Relaxed structures: LaNi2S4

In LaNi2S4, the spins of the Ni atoms were started parallel, alternating in sign from one plane of Ni to the next, or absent. Indices refer to the conventional cell of the ordered crystal (I41/a). The atoms, the lattice and the sizes of the moments relaxed in each state.

LaNi2S4 (I41/a), spins ferromagnetic, relaxed in PBEsol:
{"group": "I4_1/a", "origin": 2, "cell": {"a": 6.726, "c": 11.459}, "sites": [["La", "4b", 0, 0.25, 0.625], ["Ni", "8c", 0, 0, 0], ["S", "16f", 0.1367, 0.0223, 0.8262]]}

LaNi2S4 (I41/a), spins ferromagnetic, relaxed in r2SCAN:
{"group": "I4_1/a", "origin": 2, "cell": {"a": 6.867, "c": 11.542}, "sites": [["La", "4b", 0, 0.25, 0.625], ["Ni", "8c", 0, 0, 0], ["S", "16f", 0.1389, 0.0219, 0.8257]]}

LaNi2S4 (I41/a), spins ferromagnetic, relaxed in PBE0:
{"group": "I4_1/a", "origin": 2, "cell": {"a": 6.862, "c": 11.534}, "sites": [["La", "4b", 0, 0.25, 0.625], ["Ni", "8c", 0, 0, 0], ["S", "16f", 0.1391, 0.0233, 0.8252]]}

LaNi2S4 (I41/a), spins ferromagnetic, relaxed in HSE06:
{"group": "I4_1/a", "origin": 2, "cell": {"a": 6.867, "c": 11.528}, "sites": [["La", "4b", 0, 0.25, 0.625], ["Ni", "8c", 0, 0, 0], ["S", "16f", 0.139, 0.0233, 0.8251]]}

LaNi2S4 (started in I41/a), spins alternating (001) planes, relaxed in PBEsol:
{"group": "C2/c", "cell": {"a": 9.482, "b": 11.471, "c": 6.707, "beta": 134.8}, "sites": [["La", "4e", 0, 0.3749, 0.75], ["Ni", "4a", 0, 0, 0], ["Ni", "4d", 0.25, 0.25, 0.5], ["S", "8f", 0.1358, 0.1738, 0.1136], ["S", "8f", 0.2274, 0.4238, 0.3409]]}

LaNi2S4 (started in I41/a), spins alternating (001) planes, relaxed in r2SCAN:
{"group": "C2/c", "cell": {"a": 9.676, "b": 11.548, "c": 6.848, "beta": 134.63}, "sites": [["La", "4e", 0, 0.3749, 0.75], ["Ni", "4a", 0, 0, 0], ["Ni", "4d", 0.25, 0.25, 0.5], ["S", "8f", 0.138, 0.1744, 0.1166], ["S", "8f", 0.2274, 0.4243, 0.3376]]}

LaNi2S4 (started in I41/a), spins alternating (001) planes, relaxed in HSE06 (doubtful):
{"group": "C2/c", "cell": {"a": 9.696, "b": 11.524, "c": 6.856, "beta": 133.83}, "sites": [["La", "4e", 0, 0.3755, 0.75], ["Ni", "4a", 0, 0, 0], ["Ni", "4d", 0.25, 0.25, 0.5], ["S", "8f", 0.1368, 0.1741, 0.116], ["S", "8f", 0.2244, 0.4256, 0.3277]]}

LaNi2S4 (started in I41/a), spins alternating (110) planes, relaxed in PBEsol:
{"group": "P-1", "cell": {"a": 6.299, "b": 7.03, "c": 7.16, "alpha": 114.15, "beta": 110.41, "gamma": 100.68}, "sites": [["La", "2i", 0.377, 0.1271, 0.2541], ["Ni", "1b", 0, 0, 0.5], ["Ni", "1c", 0, 0.5, 0], ["Ni", "1e", 0.5, 0.5, 0], ["Ni", "1g", 0, 0.5, 0.5], ["S", "2i", 0.0238, 0.7065, 0.8446], ["S", "2i", 0.1832, 0.789, 0.3559], ["S", "2i", 0.3209, 0.1382, 0.8445], ["S", "2i", 0.3275, 0.4335, 0.6442]]}

LaNi2S4 (started in I41/a), spins alternating (110) planes, relaxed in HSE06 (doubtful):
{"group": "P-1", "cell": {"a": 6.726, "b": 7.037, "c": 7.396, "alpha": 115.42, "beta": 113.97, "gamma": 95.82}, "sites": [["La", "2i", 0.376, 0.1261, 0.2522], ["Ni", "1b", 0, 0, 0.5], ["Ni", "1c", 0, 0.5, 0], ["Ni", "1e", 0.5, 0.5, 0], ["Ni", "1g", 0, 0.5, 0.5], ["S", "2i", 0.026, 0.7078, 0.8509], ["S", "2i", 0.1903, 0.799, 0.3541], ["S", "2i", 0.325, 0.1434, 0.8509], ["S", "2i", 0.3367, 0.4457, 0.6461]]}

LaNi2S4 (I41/a), no spin, relaxed in PBEsol:
{"group": "I4_1/a", "origin": 2, "cell": {"a": 6.714, "c": 11.47}, "sites": [["La", "4b", 0, 0.25, 0.625], ["Ni", "8c", 0, 0, 0], ["S", "16f", 0.136, 0.0224, 0.8263]]}

LaNi2S4 (I41/a), no spin, relaxed in r2SCAN:
{"group": "I4_1/a", "origin": 2, "cell": {"a": 6.849, "c": 11.517}, "sites": [["La", "4b", 0, 0.25, 0.625], ["Ni", "8c", 0, 0, 0], ["S", "16f", 0.1394, 0.0209, 0.8265]]}

LaNi2S4 (I41/a), no spin, relaxed in HSE06 (doubtful: it relaxed to a cell whose proportions differ from the given one's by over 8%):
{"group": "I4_1/a", "origin": 2, "cell": {"a": 7.135, "c": 10.818}, "sites": [["La", "4b", 0, 0.25, 0.625], ["Ni", "8c", 0, 0, 0], ["S", "16f", 0.1617, 0.0214, 0.8255]]}
